Relaxed structures from a DFT study of B on P's site in free-standing monolayer phosphorene

They can include metastable forms and reference structures, such as a clean host or a free molecule. Learned potentials proposed many of the starting structures, and made any amorphous part.

A slab (BP143, charge +2), relaxed in r2SCAN+rVV10:
144
Lattice="19.7268 0 0 0 27.5215 0 0 0 18" pbc="T T F"
P 3.431 26.807 7.45
P 1.714 25.409 7.505
P 3.364 22.447 7.728
P 0.034 22.488 7.749
P 5.121 25.422 7.666
P 0.346 27.134 7.696
P 1.662 16.45 7.811
P 4.958 16.452 7.816
P 8.252 16.457 7.825
P 11.539 16.461 7.828
P 14.816 16.457 7.823
P 18.098 16.454 7.816
P 0.019 17.919 7.797
P 3.312 17.916 7.795
P 6.607 17.917 7.809
P 9.898 17.922 7.82
P 13.182 17.928 7.819
P 16.459 17.924 7.814
P 1.682 21.014 7.753
P 5.018 20.988 7.76
P 8.326 21.023 7.804
P 18.107 21.04 7.791
P 11.607 21.086 7.829
P 14.873 21.111 7.836
P 6.666 22.461 7.771
P 9.947 22.522 7.824
P 16.522 22.57 7.83
P 6.631 27.025 7.809
P 13.055 8.746 7.947
P 16.361 8.775 7.924
P 1.626 11.86 7.89
P 4.912 11.86 7.897
P 8.192 11.86 7.891
P 11.477 11.863 7.885
P 14.767 11.866 7.873
P 18.063 11.863 7.875
P 3.272 13.329 7.864
P 6.556 13.329 7.867
P 9.837 13.326 7.864
P 13.123 13.328 7.856
P 16.418 13.33 7.85
P 19.711 13.33 7.853
P 13.235 22.572 7.857
P 8.344 25.641 7.853
P 11.634 25.736 7.942
P 19.647 4.24 8.001
P 16.317 4.267 8.036
P 8.139 7.228 8.041
P 1.603 7.267 8.049
P 11.429 7.257 8.007
P 14.713 7.302 7.968
P 18.012 7.309 7.983
P 3.244 8.733 7.988
P 6.501 8.691 7.997
P 9.774 8.701 7.977
P 19.691 8.744 7.96
P 14.971 25.834 7.998
P 18.277 25.871 8.011
P 9.939 27.15 7.973
P 4.782 2.634 8.071
P 8.095 2.667 8.072
P 11.431 2.68 8.116
P 14.748 2.729 8.122
P 17.984 2.817 8.088
P 6.429 4.122 8.12
P 9.758 4.119 8.105
P 13.068 4.148 8.099
P 4.852 7.231 8.057
P 13.257 27.229 8.054
P 16.623 27.317 8.114
P 3.099 4.044 8.314
P 1.365 2.701 8.643
B 1.256 0.73 9.06
P 3.071 0.032 9.5
P 1.745 24.766 9.681
P 0.105 23.315 9.836
P 3.357 23.276 9.812
P 5.005 24.729 9.796
P 6.453 0.192 9.946
P 0 14.184 9.933
P 3.287 14.19 9.941
P 6.575 14.192 9.945
P 9.863 14.187 9.943
P 13.152 14.18 9.938
P 16.44 14.18 9.933
P 11.513 15.645 9.927
P 14.798 15.643 9.921
P 18.084 15.648 9.918
P 1.644 15.655 9.916
P 4.934 15.657 9.921
P 8.225 15.652 9.926
P 0.04 18.76 9.884
P 3.325 18.757 9.881
P 6.624 18.752 9.898
P 9.926 18.758 9.91
P 13.21 18.771 9.908
P 16.482 18.759 9.905
P 1.684 20.227 9.861
P 4.979 20.216 9.868
P 8.277 20.213 9.899
P 11.567 20.228 9.912
P 14.853 20.237 9.914
P 18.125 20.225 9.888
P 6.656 23.276 9.869
P 9.955 23.331 9.926
P 16.576 23.399 9.932
P 8.284 24.76 9.924
P 4.662 1.538 9.996
P 9.812 9.608 10.039
P 13.098 9.619 10.02
P 16.389 9.622 10.006
P 19.682 9.623 10.028
P 1.603 11.089 10.002
P 4.897 11.088 10.01
P 8.173 11.071 10.001
P 11.454 11.076 9.994
P 14.745 11.084 9.981
P 18.038 11.088 9.985
P 13.265 23.382 9.957
P 11.591 24.813 9.993
P 14.921 24.846 10.02
P 18.251 24.844 10.007
P 9.814 0.343 10.099
P 8.063 1.727 10.116
P 16.346 5.099 10.127
P 19.606 5.11 10.098
P 11.414 6.478 10.12
P 14.697 6.547 10.086
P 17.979 6.583 10.098
P 3.248 9.625 10.051
P 6.527 9.611 10.055
P 13.188 0.428 10.178
P 16.617 0.551 10.231
P 11.456 1.841 10.2
P 14.834 1.925 10.227
P 18.074 2.273 10.236
P 6.47 4.976 10.202
P 9.783 4.991 10.178
P 13.082 5.049 10.163
P 8.125 6.439 10.15
P 1.56 6.53 10.171
P 4.855 6.479 10.181
P 3.192 5.033 10.327
P 0.554 1.765 10.55

A slab (BP143, charge +2), relaxed in r2SCAN+rVV10:
144
Lattice="19.7268 0 0 0 27.5215 0 0 0 18" pbc="T T F"
P 1.653 2.783 7.8
P 4.921 2.75 7.841
P 14.806 2.75 7.842
P 18.075 2.783 7.8
P 0.001 4.243 7.83
P 3.3 27.065 7.791
P 6.57 27.074 7.842
P 13.158 27.073 7.843
P 16.427 27.066 7.793
P 8.217 2.736 7.86
P 11.511 2.736 7.859
P 3.301 4.249 7.875
P 6.575 4.201 7.894
P 9.864 4.196 7.897
P 13.154 4.202 7.894
P 16.427 4.249 7.877
P 1.658 25.592 7.877
P 4.941 25.59 7.865
P 8.222 25.621 7.886
P 11.506 25.62 7.887
P 14.788 25.59 7.867
P 18.069 25.594 7.879
P 9.865 27.086 7.858
P 1.647 7.334 7.982
P 4.935 7.337 7.987
P 8.219 7.334 7.994
P 11.509 7.334 7.995
P 14.793 7.337 7.988
P 18.08 7.335 7.983
P 0.001 8.8 8.02
P 3.29 8.801 8.03
P 6.578 8.8 8.038
P 9.864 8.793 8.039
P 13.15 8.8 8.039
P 16.437 8.802 8.031
P 1.641 21.021 8.029
P 4.931 21.02 8.022
P 8.22 21.023 8.021
P 11.509 21.023 8.021
P 14.796 21.021 8.024
P 18.087 21.021 8.031
P 0 22.492 7.989
P 3.286 22.485 7.991
P 6.576 22.484 7.978
P 9.864 22.484 7.98
P 13.153 22.485 7.98
P 16.442 22.485 7.995
P 1.644 11.893 8.092
P 4.932 11.894 8.097
P 8.22 11.896 8.103
P 11.508 11.896 8.104
P 14.796 11.894 8.098
P 18.083 11.893 8.093
P 0 13.359 8.105
P 3.288 13.36 8.106
P 6.576 13.357 8.111
P 9.864 13.356 8.114
P 13.152 13.357 8.113
P 16.44 13.36 8.108
P 1.643 16.456 8.101
P 4.93 16.456 8.102
P 8.22 16.456 8.103
P 11.509 16.456 8.104
P 14.798 16.456 8.104
P 18.084 16.456 8.102
P 0 17.924 8.087
P 3.287 17.922 8.084
P 6.575 17.918 8.084
P 9.864 17.917 8.087
P 13.153 17.918 8.086
P 16.441 17.922 8.087
P 0.001 26.997 8.083
B 0 0.807 9.368
P 1.571 1.821 9.848
P 18.156 1.822 9.848
P 3.254 0.394 9.854
P 6.551 0.416 9.922
P 9.864 0.419 9.94
P 13.177 0.417 9.922
P 16.475 0.393 9.857
P 4.891 1.866 9.908
P 8.207 1.871 9.937
P 11.522 1.871 9.936
P 14.838 1.866 9.908
P 0 4.962 9.959
P 3.287 4.977 9.994
P 6.57 4.976 10.008
P 9.864 4.972 10.01
P 13.159 4.976 10.009
P 16.44 4.978 9.995
P 1.638 6.437 10.043
P 18.091 6.438 10.044
P 0.001 23.392 10.049
P 6.575 23.383 10.041
P 9.864 23.382 10.044
P 13.152 23.382 10.043
P 1.661 24.849 9.999
P 4.929 24.841 9.99
P 8.22 24.842 9.999
P 11.508 24.842 9.999
P 14.799 24.841 9.993
P 18.068 24.849 10
P 4.931 6.445 10.054
P 8.218 6.433 10.057
P 11.51 6.432 10.058
P 14.797 6.446 10.055
P 0.001 9.566 10.136
P 3.287 9.569 10.144
P 16.441 9.569 10.145
P 1.644 20.246 10.14
P 4.932 20.246 10.135
P 8.219 20.244 10.133
P 11.509 20.244 10.134
P 14.796 20.246 10.138
P 18.085 20.246 10.142
P 3.295 23.364 10.061
P 16.433 23.364 10.064
P 6.575 9.573 10.151
P 9.864 9.573 10.152
P 13.153 9.574 10.152
P 1.642 11.037 10.171
P 4.93 11.039 10.177
P 8.22 11.037 10.183
P 11.507 11.037 10.184
P 14.798 11.039 10.179
P 18.086 11.037 10.172
P 0.001 14.175 10.202
P 3.287 14.176 10.203
P 6.574 14.18 10.207
P 9.864 14.182 10.209
P 13.154 14.18 10.208
P 16.442 14.176 10.205
P 1.644 15.645 10.2
P 4.929 15.645 10.201
P 8.218 15.645 10.202
P 11.509 15.645 10.203
P 14.799 15.645 10.203
P 18.085 15.645 10.201
P 0.001 18.775 10.169
P 3.288 18.778 10.164
P 6.575 18.779 10.163
P 9.864 18.782 10.165
P 13.153 18.78 10.164
P 16.44 18.778 10.167

A slab (BP143, charge +1, net moment 1 μB), relaxed in r2SCAN+rVV10:
144
Lattice="19.7268 0 0 0 27.5215 0 0 0 18" pbc="T T F"
P 3.433 26.783 7.473
P 1.718 25.383 7.555
P 5.122 25.399 7.717
P 0.348 27.111 7.706
P 3.365 22.431 7.844
P 6.632 27.007 7.827
P 16.36 8.797 7.941
P 3.312 17.923 7.948
P 1.682 21 7.89
P 5.018 20.973 7.897
P 8.327 21.006 7.942
P 18.106 21.024 7.929
P 6.667 22.445 7.885
P 0.033 22.473 7.865
P 9.947 22.507 7.938
P 16.523 22.557 7.944
P 8.343 25.619 7.899
P 4.785 2.63 8.036
P 8.096 2.666 8.034
P 19.646 4.235 7.971
P 16.319 4.271 8.005
P 4.853 7.249 8.042
P 8.14 7.246 8.027
P 1.603 7.285 8.037
P 11.429 7.275 7.997
P 14.712 7.32 7.961
P 18.011 7.328 7.976
P 6.503 8.712 8.009
P 9.775 8.724 7.994
P 3.244 8.752 7.998
P 13.054 8.769 7.964
P 19.69 8.764 7.972
P 1.626 11.882 7.968
P 4.913 11.881 7.974
P 8.193 11.88 7.971
P 11.477 11.883 7.966
P 14.766 11.886 7.955
P 18.062 11.884 7.956
P 9.837 13.349 7.972
P 3.272 13.351 7.966
P 6.557 13.351 7.971
P 13.122 13.351 7.966
P 16.417 13.352 7.958
P 19.71 13.352 7.957
P 1.662 16.458 7.958
P 4.959 16.46 7.963
P 8.253 16.463 7.975
P 11.539 16.467 7.98
P 14.816 16.463 7.975
P 18.097 16.461 7.967
P 0.018 17.926 7.951
P 6.609 17.925 7.963
P 9.899 17.929 7.978
P 13.182 17.935 7.977
P 16.458 17.931 7.971
P 11.608 21.07 7.968
P 14.874 21.097 7.975
P 13.235 22.558 7.971
P 11.632 25.711 7.985
P 14.968 25.807 8.035
P 18.279 25.85 8.046
P 9.939 27.132 7.983
P 11.434 2.68 8.077
P 14.75 2.73 8.086
P 17.982 2.816 8.066
P 6.43 4.125 8.075
P 9.76 4.123 8.061
P 13.07 4.154 8.062
P 13.256 27.209 8.058
P 16.621 27.296 8.114
P 3.096 4.038 8.272
P 1.365 2.696 8.608
B 1.256 0.727 9.056
P 3.073 0.047 9.508
P 1.746 24.787 9.745
P 6.457 0.214 9.949
P 0.107 23.339 9.933
P 3.358 23.299 9.909
P 5.007 24.753 9.86
P 4.666 1.564 9.975
P 16.389 9.602 10.037
P 14.744 11.065 10.046
P 18.038 11.068 10.047
P 0.041 18.766 10.035
P 3.325 18.763 10.031
P 6.625 18.758 10.05
P 1.685 20.236 10.005
P 4.979 20.225 10.012
P 8.277 20.223 10.045
P 18.126 20.235 10.033
P 6.656 23.298 9.964
P 9.955 23.354 10.021
P 16.578 23.426 10.027
P 8.284 24.785 9.987
P 9.817 0.365 10.094
P 8.068 1.753 10.087
P 9.781 4.98 10.137
P 13.082 5.04 10.127
P 16.344 5.096 10.095
P 19.607 5.105 10.065
P 8.125 6.431 10.125
P 1.562 6.521 10.149
P 11.411 6.469 10.099
P 14.695 6.544 10.068
P 17.98 6.577 10.08
P 3.248 9.604 10.076
P 6.527 9.589 10.083
P 9.812 9.587 10.072
P 13.097 9.597 10.053
P 19.682 9.602 10.055
P 1.603 11.069 10.062
P 4.896 11.068 10.069
P 8.173 11.052 10.062
P 11.453 11.058 10.057
P 0.001 14.171 10.05
P 3.287 14.177 10.056
P 6.575 14.177 10.062
P 9.863 14.172 10.065
P 13.151 14.165 10.061
P 16.44 14.166 10.053
P 1.644 15.644 10.054
P 4.934 15.646 10.058
P 8.224 15.641 10.067
P 11.513 15.634 10.069
P 14.798 15.632 10.064
P 18.084 15.638 10.058
P 9.926 18.764 10.065
P 13.21 18.778 10.064
P 16.482 18.766 10.06
P 11.567 20.239 10.059
P 14.854 20.247 10.061
P 13.265 23.406 10.053
P 11.59 24.84 10.055
P 14.92 24.876 10.079
P 18.254 24.876 10.065
P 13.188 0.445 10.167
P 16.612 0.559 10.217
P 11.459 1.864 10.167
P 14.835 1.942 10.197
P 18.071 2.281 10.217
P 6.47 4.965 10.16
P 4.855 6.469 10.155
P 3.192 5.023 10.287
P 0.551 1.78 10.527

A slab (BP143, charge +1, net moment 1 μB), relaxed in r2SCAN+rVV10:
144
Lattice="19.7268 0 0 0 27.5215 0 0 0 18" pbc="T T F"
P 4.921 2.739 7.921
P 8.216 2.724 7.931
P 11.512 2.723 7.932
P 14.807 2.738 7.92
P 1.652 2.769 7.894
P 18.075 2.77 7.892
P 0.001 4.227 7.904
P 3.298 4.236 7.943
P 16.429 4.236 7.942
P 1.658 25.607 7.949
P 4.939 25.601 7.928
P 8.222 25.632 7.94
P 11.506 25.632 7.94
P 14.789 25.602 7.927
P 18.07 25.607 7.948
P 3.301 27.08 7.878
P 6.569 27.087 7.916
P 9.864 27.1 7.927
P 13.159 27.087 7.916
P 16.428 27.08 7.878
P 6.574 4.192 7.952
P 9.864 4.185 7.951
P 13.153 4.192 7.951
P 1.647 7.31 7.996
P 4.934 7.313 7.993
P 8.219 7.311 7.991
P 11.509 7.311 7.991
P 14.793 7.314 7.991
P 18.081 7.31 7.995
P 0.001 8.776 7.998
P 3.289 8.78 8.005
P 6.578 8.78 8.006
P 9.864 8.774 8.004
P 13.15 8.78 8.005
P 16.439 8.78 8.004
P 1.644 11.885 8.018
P 4.931 11.886 8.018
P 8.219 11.888 8.018
P 11.508 11.888 8.018
P 14.797 11.886 8.017
P 18.084 11.885 8.018
P 0.001 13.354 8.021
P 3.287 13.354 8.021
P 6.575 13.353 8.019
P 9.864 13.352 8.018
P 13.153 13.353 8.019
P 16.441 13.354 8.02
P 1.643 16.467 8.026
P 4.929 16.466 8.021
P 8.219 16.466 8.017
P 11.509 16.466 8.017
P 14.799 16.466 8.021
P 18.085 16.467 8.026
P 0.001 17.936 8.03
P 3.286 17.935 8.024
P 6.574 17.931 8.017
P 9.864 17.93 8.015
P 13.154 17.931 8.017
P 16.442 17.935 8.024
P 1.64 21.039 8.02
P 4.931 21.037 8.006
P 8.22 21.04 7.998
P 11.509 21.04 7.998
P 14.798 21.037 8.006
P 18.088 21.039 8.019
P 0 22.511 8.009
P 3.285 22.503 8.008
P 6.575 22.504 7.984
P 9.864 22.504 7.981
P 13.153 22.504 7.984
P 16.443 22.503 8.007
P 0.001 27.003 8.181
B 0.001 0.805 9.473
P 3.259 0.392 9.946
P 16.471 0.393 9.946
P 1.573 1.819 9.948
P 18.156 1.82 9.946
P 6.553 0.415 9.999
P 9.864 0.417 10.013
P 13.175 0.415 9.999
P 4.894 1.871 9.993
P 8.208 1.874 10.012
P 11.52 1.874 10.012
P 14.834 1.872 9.991
P 0 4.981 10.019
P 3.291 4.998 10.048
P 16.437 4.998 10.047
P 4.933 24.825 10.041
P 8.221 24.827 10.04
P 11.507 24.827 10.04
P 14.795 24.825 10.04
P 6.573 4.994 10.053
P 9.864 4.99 10.05
P 13.155 4.994 10.053
P 1.638 6.459 10.074
P 4.935 6.469 10.075
P 8.22 6.456 10.071
P 11.508 6.456 10.071
P 14.793 6.469 10.074
P 18.089 6.459 10.074
P 0 9.585 10.095
P 3.289 9.587 10.101
P 6.577 9.591 10.101
P 9.864 9.591 10.1
P 13.151 9.591 10.101
P 16.439 9.587 10.1
P 1.643 11.055 10.107
P 4.932 11.058 10.108
P 8.221 11.057 10.107
P 11.507 11.057 10.107
P 14.796 11.057 10.107
P 18.085 11.055 10.106
P 0.001 14.172 10.114
P 3.288 14.173 10.113
P 6.576 14.176 10.111
P 9.864 14.178 10.11
P 13.152 14.176 10.111
P 16.44 14.173 10.113
P 1.644 15.642 10.117
P 4.931 15.643 10.113
P 8.219 15.643 10.109
P 11.509 15.643 10.109
P 14.797 15.643 10.113
P 18.084 15.642 10.116
P 0 18.758 10.122
P 3.29 18.761 10.115
P 6.578 18.762 10.106
P 9.864 18.764 10.103
P 13.15 18.762 10.105
P 16.438 18.761 10.115
P 1.644 20.229 10.115
P 4.935 20.23 10.104
P 8.22 20.23 10.096
P 11.508 20.229 10.095
P 14.793 20.23 10.104
P 18.083 20.229 10.114
P 3.298 23.345 10.091
P 16.43 23.345 10.09
P 0 23.374 10.085
P 6.579 23.362 10.062
P 9.864 23.362 10.059
P 13.149 23.362 10.061
P 1.662 24.83 10.057
P 18.065 24.831 10.057

A slab (BP143), relaxed in r2SCAN+rVV10:
144
Lattice="19.7268 0 0 0 27.5215 0 0 0 18" pbc="T T F"
P 4.923 2.741 7.913
P 8.217 2.723 7.925
P 11.511 2.723 7.925
P 14.805 2.741 7.912
P 1.652 2.772 7.887
P 18.075 2.773 7.885
P 0.001 4.228 7.899
P 3.298 4.237 7.94
P 6.577 4.198 7.948
P 9.864 4.19 7.947
P 13.151 4.198 7.948
P 16.429 4.238 7.94
P 1.66 25.608 7.928
P 4.942 25.599 7.912
P 8.224 25.63 7.928
P 11.505 25.63 7.927
P 14.786 25.6 7.912
P 18.068 25.608 7.928
P 3.304 27.08 7.861
P 6.571 27.089 7.903
P 9.864 27.104 7.916
P 13.157 27.09 7.903
P 16.424 27.08 7.861
P 1.648 7.313 8.003
P 4.936 7.315 7.999
P 8.22 7.312 7.996
P 11.508 7.312 7.996
P 14.792 7.315 7.999
P 18.08 7.313 8.003
P 0.001 8.778 8.009
P 3.291 8.782 8.015
P 6.579 8.784 8.015
P 9.864 8.78 8.015
P 13.149 8.784 8.015
P 16.437 8.782 8.015
P 1.645 11.888 8.04
P 4.932 11.887 8.039
P 8.22 11.888 8.037
P 11.508 11.888 8.037
P 14.796 11.887 8.038
P 18.083 11.888 8.039
P 0.001 13.356 8.045
P 3.288 13.356 8.045
P 6.576 13.357 8.043
P 9.864 13.357 8.042
P 13.152 13.357 8.043
P 16.439 13.356 8.044
P 1.644 16.464 8.049
P 4.931 16.463 8.045
P 8.219 16.461 8.041
P 11.508 16.461 8.041
P 14.797 16.463 8.045
P 18.084 16.464 8.049
P 0.001 17.933 8.049
P 3.287 17.932 8.043
P 6.576 17.93 8.036
P 9.864 17.929 8.033
P 13.152 17.93 8.036
P 16.44 17.932 8.043
P 1.64 21.036 8.021
P 4.932 21.032 8.009
P 8.221 21.032 8.001
P 11.507 21.032 8.001
P 14.796 21.032 8.009
P 18.087 21.035 8.021
P 0.001 22.507 8.003
P 3.287 22.498 8.003
P 6.577 22.501 7.978
P 9.864 22.502 7.976
P 13.151 22.501 7.979
P 16.441 22.498 8.003
P 0.001 27.002 8.156
B 0.001 0.799 9.456
P 3.261 0.389 9.928
P 16.468 0.39 9.929
P 1.571 1.81 9.936
P 18.158 1.811 9.934
P 6.554 0.411 9.986
P 9.864 0.411 10.002
P 13.175 0.412 9.986
P 4.896 1.871 9.981
P 8.209 1.875 10.002
P 11.519 1.875 10.003
P 14.832 1.871 9.981
P 0 4.978 10.015
P 3.293 4.996 10.045
P 9.864 4.984 10.048
P 16.435 4.996 10.045
P 1.663 24.836 10.037
P 4.935 24.829 10.026
P 8.222 24.832 10.028
P 11.506 24.833 10.028
P 14.793 24.829 10.026
P 18.065 24.837 10.037
P 6.575 4.988 10.051
P 13.153 4.989 10.051
P 1.638 6.454 10.076
P 4.937 6.466 10.078
P 8.221 6.455 10.072
P 11.506 6.455 10.072
P 14.79 6.466 10.078
P 18.089 6.454 10.076
P 0 9.581 10.106
P 3.29 9.584 10.112
P 6.578 9.585 10.113
P 9.864 9.584 10.112
P 13.149 9.585 10.113
P 16.438 9.584 10.112
P 1.644 11.051 10.124
P 4.934 11.055 10.124
P 8.221 11.056 10.123
P 11.506 11.056 10.123
P 14.794 11.055 10.124
P 18.084 11.051 10.123
P 0 14.173 10.137
P 3.289 14.173 10.136
P 6.577 14.174 10.134
P 9.864 14.175 10.133
P 13.151 14.174 10.134
P 16.438 14.173 10.136
P 1.645 15.642 10.139
P 4.933 15.644 10.136
P 8.22 15.645 10.133
P 11.508 15.645 10.133
P 14.795 15.644 10.136
P 18.083 15.642 10.139
P 0.001 18.766 10.135
P 3.291 18.768 10.128
P 6.579 18.766 10.12
P 9.864 18.767 10.117
P 13.149 18.766 10.12
P 16.437 18.768 10.128
P 1.645 20.236 10.118
P 4.936 20.237 10.109
P 8.221 20.238 10.102
P 11.506 20.238 10.102
P 14.792 20.237 10.109
P 18.083 20.236 10.118
P 0 23.381 10.073
P 3.298 23.351 10.08
P 6.58 23.363 10.051
P 9.864 23.363 10.05
P 13.148 23.363 10.051
P 16.43 23.351 10.08

A slab (BP143), relaxed in r2SCAN+rVV10:
144
Lattice="19.7268 0 0 0 27.5215 0 0 0 18" pbc="T T F"
P 3.436 26.82 7.444
P 1.719 25.419 7.499
P 3.366 22.439 7.738
P 5.124 25.43 7.661
P 0.351 27.143 7.692
P 1.682 21.005 7.777
P 5.02 20.977 7.784
P 8.329 21.011 7.83
P 18.105 21.03 7.815
P 0.033 22.48 7.757
P 6.669 22.455 7.781
P 9.948 22.519 7.835
P 16.522 22.566 7.84
P 8.344 25.644 7.85
P 6.633 27.038 7.81
P 1.662 16.429 7.914
P 4.96 16.43 7.919
P 8.254 16.434 7.931
P 11.539 16.438 7.936
P 14.814 16.435 7.93
P 18.096 16.433 7.922
P 0.018 17.898 7.869
P 3.313 17.896 7.866
P 6.61 17.899 7.881
P 9.899 17.906 7.896
P 13.181 17.912 7.896
P 16.457 17.906 7.889
P 11.608 21.074 7.857
P 14.873 21.102 7.864
P 13.234 22.57 7.869
P 11.629 25.733 7.936
P 14.764 11.856 8.046
P 18.061 11.856 8.045
P 3.274 13.32 8.014
P 6.558 13.321 8.02
P 9.837 13.321 8.022
P 13.121 13.323 8.015
P 16.415 13.321 8.006
P 19.71 13.321 8.005
P 14.964 25.828 7.984
P 18.279 25.874 7.991
P 9.938 27.161 7.969
P 13.254 27.234 8.041
P 4.789 2.653 8.092
P 8.1 2.687 8.095
P 11.437 2.702 8.139
P 17.98 2.843 8.131
P 16.318 4.298 8.107
P 19.643 4.263 8.063
P 11.428 7.271 8.137
P 14.709 7.318 8.104
P 18.009 7.325 8.12
P 3.244 8.748 8.134
P 6.504 8.71 8.145
P 9.776 8.724 8.133
P 13.052 8.768 8.103
P 16.358 8.792 8.077
P 19.689 8.758 8.108
P 8.194 11.849 8.062
P 1.626 11.854 8.058
P 4.914 11.851 8.065
P 11.475 11.852 8.056
P 16.618 27.319 8.094
P 14.749 2.754 8.15
P 6.434 4.149 8.166
P 9.763 4.148 8.157
P 13.07 4.182 8.163
P 4.854 7.248 8.18
P 8.142 7.243 8.165
P 1.602 7.283 8.176
P 3.099 4.053 8.354
P 1.365 2.708 8.648
B 1.255 0.724 9.069
P 3.075 0.04 9.496
P 1.747 24.774 9.672
P 0.107 23.327 9.832
P 3.358 23.283 9.81
P 5.006 24.738 9.788
P 6.459 0.192 9.949
P 0.04 18.776 9.935
P 3.326 18.773 9.93
P 6.626 18.768 9.95
P 1.685 20.243 9.891
P 4.98 20.233 9.899
P 8.278 20.234 9.933
P 18.126 20.244 9.919
P 11.566 20.251 9.948
P 14.853 20.259 9.95
P 6.656 23.282 9.867
P 9.955 23.336 9.927
P 16.578 23.413 9.931
P 8.283 24.771 9.918
P 4.667 1.545 10.005
P 1.644 15.674 10.03
P 4.935 15.677 10.035
P 8.225 15.675 10.044
P 11.513 15.669 10.046
P 14.797 15.665 10.04
P 18.083 15.668 10.034
P 9.926 18.773 9.967
P 13.21 18.788 9.966
P 16.481 18.777 9.96
P 13.265 23.389 9.96
P 11.589 24.825 9.986
P 14.92 24.862 10.007
P 18.254 24.861 9.988
P 9.819 0.337 10.099
P 8.07 1.731 10.122
P 0 14.203 10.07
P 3.288 14.208 10.076
P 6.576 14.208 10.084
P 9.863 14.202 10.087
P 13.15 14.196 10.083
P 16.439 14.197 10.073
P 13.188 0.413 10.169
P 16.613 0.525 10.215
P 11.461 1.839 10.206
P 14.836 1.911 10.237
P 9.781 4.959 10.248
P 13.08 5.022 10.244
P 16.341 5.081 10.212
P 19.605 5.087 10.174
P 11.409 6.457 10.233
P 14.692 6.534 10.205
P 17.98 6.561 10.219
P 3.249 9.618 10.202
P 6.527 9.6 10.211
P 9.812 9.599 10.202
P 13.096 9.611 10.183
P 16.388 9.617 10.164
P 19.682 9.616 10.181
P 1.603 11.084 10.167
P 4.897 11.083 10.177
P 8.173 11.07 10.17
P 11.453 11.078 10.165
P 14.743 11.083 10.153
P 18.038 11.084 10.152
P 18.07 2.249 10.266
P 6.472 4.944 10.267
P 4.854 6.449 10.284
P 8.126 6.417 10.257
P 1.563 6.5 10.28
P 3.193 4.998 10.388
P 0.552 1.753 10.556

A slab (BP143, net moment 2 μB), relaxed in r2SCAN+rVV10:
144
Lattice="19.7268 0 0 0 27.5215 0 0 0 18" pbc="T T F"
P 4.923 2.742 7.85
P 14.805 2.743 7.849
P 3.288 27.058 7.821
P 16.439 27.058 7.82
P 1.663 2.741 7.853
P 8.22 2.729 7.869
P 11.508 2.729 7.869
P 18.065 2.741 7.852
P 0.001 4.183 7.877
P 3.299 4.233 7.87
P 6.575 4.196 7.898
P 9.864 4.197 7.9
P 13.152 4.196 7.897
P 16.429 4.233 7.87
P 1.622 25.617 7.875
P 4.936 25.594 7.876
P 8.221 25.618 7.891
P 11.506 25.618 7.891
P 14.792 25.594 7.875
P 18.106 25.617 7.874
P 0.001 27.092 7.883
P 6.569 27.077 7.851
P 9.864 27.088 7.868
P 13.158 27.077 7.851
P 1.644 7.314 7.98
P 4.935 7.323 7.986
P 8.219 7.327 7.985
P 11.508 7.327 7.985
P 14.792 7.323 7.985
P 18.084 7.314 7.98
P 0.001 8.78 8.024
P 3.286 8.783 8.026
P 6.575 8.794 8.028
P 9.864 8.793 8.027
P 13.152 8.794 8.027
P 16.441 8.783 8.025
P 1.64 21.048 8.007
P 4.926 21.039 8.004
P 8.219 21.027 7.999
P 11.509 21.027 7.998
P 14.801 21.039 8.003
P 18.088 21.048 8.007
P 0.001 22.518 7.974
P 3.285 22.51 7.981
P 6.578 22.498 7.968
P 9.864 22.494 7.963
P 13.15 22.497 7.968
P 16.443 22.51 7.981
P 1.644 11.885 8.08
P 4.931 11.887 8.08
P 8.22 11.89 8.081
P 11.508 11.89 8.081
P 14.797 11.887 8.08
P 18.084 11.885 8.08
P 0.001 13.351 8.09
P 3.287 13.352 8.089
P 6.574 13.355 8.089
P 9.864 13.357 8.088
P 13.153 13.355 8.089
P 16.441 13.352 8.089
P 1.643 16.46 8.075
P 4.929 16.458 8.074
P 8.218 16.455 8.073
P 11.509 16.455 8.073
P 14.798 16.458 8.074
P 18.085 16.46 8.075
P 0.001 17.927 8.056
P 3.287 17.926 8.056
P 6.575 17.923 8.055
P 9.864 17.921 8.054
P 13.153 17.923 8.054
P 16.441 17.926 8.056
B 0 0.725 9.404
P 3.254 0.387 9.89
P 6.554 0.416 9.927
P 9.864 0.412 9.947
P 13.174 0.416 9.926
P 16.473 0.387 9.889
P 1.542 1.764 9.873
P 18.185 1.764 9.873
P 4.89 1.861 9.915
P 8.21 1.872 9.943
P 11.518 1.872 9.942
P 14.838 1.862 9.914
P 0 4.945 9.994
P 3.291 4.963 9.99
P 6.574 4.973 10.007
P 9.864 4.973 10.007
P 13.154 4.973 10.006
P 16.437 4.963 9.989
P 1.638 6.419 10.045
P 8.219 6.439 10.048
P 11.509 6.439 10.048
P 18.089 6.419 10.044
P 0 23.406 10.041
P 6.576 23.372 10.035
P 9.864 23.37 10.031
P 13.152 23.372 10.035
P 4.935 24.842 9.994
P 8.221 24.838 9.998
P 11.507 24.838 9.998
P 14.793 24.842 9.993
P 1.647 24.872 9.997
P 18.08 24.872 9.997
P 4.929 6.439 10.052
P 14.798 6.439 10.051
P 0 9.561 10.134
P 3.288 9.563 10.134
P 6.578 9.57 10.135
P 9.864 9.571 10.135
P 13.15 9.57 10.134
P 16.44 9.563 10.133
P 0 18.787 10.134
P 3.286 18.786 10.134
P 6.574 18.78 10.131
P 9.864 18.776 10.131
P 13.154 18.78 10.131
P 16.441 18.786 10.133
P 8.221 20.246 10.105
P 11.507 20.246 10.105
P 1.643 20.255 10.113
P 4.932 20.252 10.109
P 14.796 20.252 10.108
P 18.084 20.255 10.113
P 3.282 23.387 10.051
P 16.446 23.387 10.051
P 1.643 11.031 10.16
P 4.93 11.035 10.16
P 8.221 11.042 10.161
P 11.507 11.042 10.161
P 14.798 11.035 10.159
P 18.084 11.031 10.159
P 0 14.18 10.18
P 3.287 14.18 10.18
P 6.575 14.18 10.179
P 9.864 14.181 10.179
P 13.153 14.18 10.179
P 16.441 14.18 10.179
P 1.644 15.649 10.172
P 4.931 15.65 10.171
P 14.797 15.65 10.171
P 18.084 15.649 10.172
P 8.219 15.65 10.17
P 11.509 15.65 10.17
